Relaxed crystal structures

CaMgO2 (Pmmn), relaxed in r2SCAN+rVV10:
{"group": "Pmmn", "origin": 2, "cell": {"a": 3.14, "b": 4.585, "c": 6.382}, "sites": [["Ca", "2a", 0.25, 0.25, 0.1346], ["Mg", "2a", 0.25, 0.25, 0.6163], ["O", "2b", 0.25, 0.75, 0.147], ["O", "2b", 0.25, 0.75, 0.6023]]}
